Relaxed point defects in AgMg2AlTe4 (I-42m)

Each is one defect in a periodic cell, named by the atoms that it adds and removes. Nearby atoms may have rearranged, and its site needn't be the most stable one. Unless it was free, the lattice is the bulk crystal's, which may come from another functional.

Mg in place of one Al atom (Ag16Al15Mg33Te64, charge -1), relaxed in r2SCAN+rVV10:
128
Lattice="0 -12.8043 -12.4136 -12.8043 0 -12.4136 12.8043 0 -12.4136" pbc="T T T"
Ag 0.002 -12.799 -37.219
Te 1.597 -11.206 -32.603
Al -6.369 -12.794 -31.038
Al 6.38 -12.802 -31.039
Ag -3.177 -9.591 -31.011
Al 0.009 -6.422 -31.036
Te 4.882 -11.282 -29.519
Te -1.579 -11.222 -29.457
Te 1.524 -7.926 -29.516
Mg -9.592 -12.797 -27.931
Mg -3.2 -12.764 -27.918
Mg -0.034 -9.608 -27.916
Mg 6.4 -9.606 -27.93
Mg -3.196 -6.414 -27.938
Mg 3.2 -6.408 -27.928
Mg 0.001 -3.204 -27.927
Te -4.746 -11.12 -26.301
Te 1.694 -11.123 -26.331
Te 8.086 -11.118 -26.327
Te -1.675 -8.057 -26.298
Te 4.732 -8.076 -26.322
Te 1.687 -4.72 -26.326
Ag 0.005 -12.802 -24.836
Ag 6.408 -12.783 -24.817
Al -3.209 -9.592 -24.829
Al 3.203 -9.609 -24.837
Ag -6.401 -6.401 -24.823
Ag 0.023 -6.403 -24.819
Ag 6.405 -6.4 -24.818
Te -8.056 -11.114 -23.361
Te -1.68 -4.747 -23.36
Te -1.679 -11.122 -23.336
Te 4.728 -11.117 -23.325
Te 11.122 -11.114 -23.324
Te -4.725 -8.075 -23.316
Te 1.691 -8.085 -23.329
Te 8.085 -8.077 -23.332
Te 4.725 -4.722 -23.332
Te 1.688 -1.68 -23.323
Mg -9.602 -12.755 -21.737
Mg -3.204 -12.8 -21.729
Mg -12.756 -9.603 -21.736
Mg -6.41 -9.599 -21.719
Mg -0.001 -9.595 -21.728
Mg 6.419 -9.608 -21.721
Mg -9.6 -6.414 -21.717
Mg -3.199 -6.391 -21.722
Mg 3.198 -6.394 -21.724
Mg -6.395 -3.199 -21.723
Mg -0.038 -3.199 -21.737
Mg -3.198 -0.037 -21.734
Te -1.586 -1.588 -20.196
Te -4.881 -11.279 -20.117
Te 1.528 -11.275 -20.123
Te 7.945 -11.272 -20.128
Te -7.921 -7.923 -20.103
Te -1.521 -7.918 -20.116
Te 4.886 -7.922 -20.134
Te 11.292 -7.925 -20.137
Te -4.888 -4.885 -20.116
Te 1.526 -4.87 -20.136
Te 7.926 -4.878 -20.133
Te 4.874 -1.518 -20.137
Al 0.003 -12.801 -18.624
Ag -9.599 -9.599 -18.61
Ag -3.206 -9.595 -18.612
Ag 3.206 -9.59 -18.615
Al -6.402 -6.402 -18.622
Al -0.003 -6.37 -18.626
Al 6.406 -6.4 -18.627
Ag -9.59 -3.2 -18.611
Ag -3.216 -3.196 -18.643
Ag 3.202 -3.195 -18.609
Ag 9.602 -3.205 -18.616
Mg 0.008 0.001 -18.626
Te -1.522 -11.279 -17.122
Te 4.888 -11.277 -17.131
Te -4.881 -7.918 -17.112
Te 1.517 -7.91 -17.129
Te 7.925 -7.915 -17.14
Te -7.918 -4.882 -17.11
Te -1.527 -4.865 -17.119
Te 4.89 -4.882 -17.143
Te 11.29 -4.884 -17.128
Te -4.873 -1.519 -17.112
Te 7.92 -1.52 -17.131
Te 1.592 -1.584 -17.044
Mg 0.004 -9.593 -15.517
Mg 6.419 -9.596 -15.529
Mg -3.192 -6.387 -15.523
Mg 3.206 -6.386 -15.531
Mg -6.391 -3.192 -15.52
Mg 0.039 -3.201 -15.511
Mg 6.397 -3.207 -15.527
Mg 3.214 -0.045 -15.504
Mg 9.599 -0.002 -15.516
Te 1.682 -11.121 -13.913
Te -1.682 -8.076 -13.918
Te 4.731 -8.071 -13.939
Te -4.724 -4.724 -13.91
Te 1.681 -4.747 -13.889
Te 8.081 -4.732 -13.932
Te -8.078 -1.679 -13.915
Te -1.681 -1.682 -13.918
Te 4.759 -1.684 -13.882
Te 11.127 -1.677 -13.908
Al -3.191 -9.604 -12.41
Al 3.214 -9.588 -12.425
Ag -0.017 -6.399 -12.409
Al -9.605 -3.191 -12.408
Al -3.193 -3.194 -12.424
Al 3.213 -3.212 -12.417
Al 9.596 -3.211 -12.419
Ag -6.401 -0.013 -12.406
Te 1.686 -8.054 -10.948
Te -1.683 -4.719 -10.915
Te 4.727 -4.729 -10.901
Te -4.719 -1.683 -10.917
Te 1.687 -1.681 -10.921
Te 8.063 -1.681 -10.942
Mg -3.192 -6.407 -9.31
Mg -6.409 -3.193 -9.311
Mg 0.007 -3.206 -9.314
Mg 3.211 0 -9.314
Te 1.532 -4.878 -7.7
Te -1.521 -1.523 -7.71
Te 4.893 -1.514 -7.701
Te 1.526 -1.52 -4.707
